Relaxed surfaces of RhCoTlO4 (Pmmn)

Miller indices refer to the conventional cell with roughly a = 5.7 Å, b = 12.9 Å, c = 5.2 Å. A slab's termination, or an adsorbate's site, needn't be the most stable one. Unless it was free, the lattice is the bulk crystal's, which may come from another functional.

A (010) slab (4 Co, 16 O, 4 Rh and 4 Tl atoms), relaxed in r2SCAN with the first 10 atoms held:
28
Lattice="5.16 0 0 0 5.7144 0 0 0 27.3023" pbc="T T F"
O 3.381 2.865 11.392
O 0.984 4.286 11.422
O 3.381 5.707 11.392
O 0.976 1.429 11.451
Tl 4.528 1.429 13.651
Tl 2.403 4.286 13.651
O 0.976 1.429 15.851
O 3.381 2.865 15.91
O 0.984 4.286 15.88
O 3.381 5.707 15.91
Tl 1.02 4.286 7.554
O 4.157 1.429 9.419
O 4.23 4.286 9.419
O 1.772 2.862 9.456
O 1.772 5.71 9.456
Rh 5.155 0.032 10.433
Co 2.581 1.429 10.424
Rh 5.155 2.825 10.433
Co 2.589 4.286 10.42
Co 2.573 1.429 16.824
Rh 5.156 0.018 16.887
Rh 5.156 2.839 16.887
Co 2.595 4.286 16.904
O 1.784 0.028 17.842
O 1.784 2.83 17.842
O 4.143 1.429 17.902
O 4.207 4.286 17.862
Tl 2.452 1.429 19.807

A (010) slab (4 Co, 16 O, 4 Rh and 4 Tl atoms, net moment 0.9 μB), relaxed in r2SCAN with the first 10 atoms held:
28
Lattice="5.16 0 0 0 5.7144 0 0 0 25.1024" pbc="T T F"
Tl 2.757 1.429 11.451
Tl 0.632 4.286 11.451
O 1.779 0.008 13.71
O 4.176 1.429 13.68
O 1.779 2.85 13.71
O 4.184 4.286 13.651
Rh 0 0 14.677
Co 2.574 1.429 14.7
Rh 0 2.857 14.677
Co 2.586 4.286 14.654
O 0.865 4.286 7.211
O 0.75 1.429 7.338
O 3.217 2.882 7.347
O 3.217 5.689 7.347
Co 2.411 1.429 8.221
Rh 4.996 2.933 8.227
Co 2.42 4.286 8.242
Rh 4.996 5.639 8.227
O 4.083 1.429 9.18
O 1.611 2.869 9.217
O 1.611 5.703 9.217
O 3.991 4.286 9.323
O 3.384 0.002 15.718
O 3.384 2.855 15.718
O 0.984 4.286 15.722
O 0.972 1.429 15.751
Tl 4.518 1.429 17.538
Tl 2.403 4.286 17.594
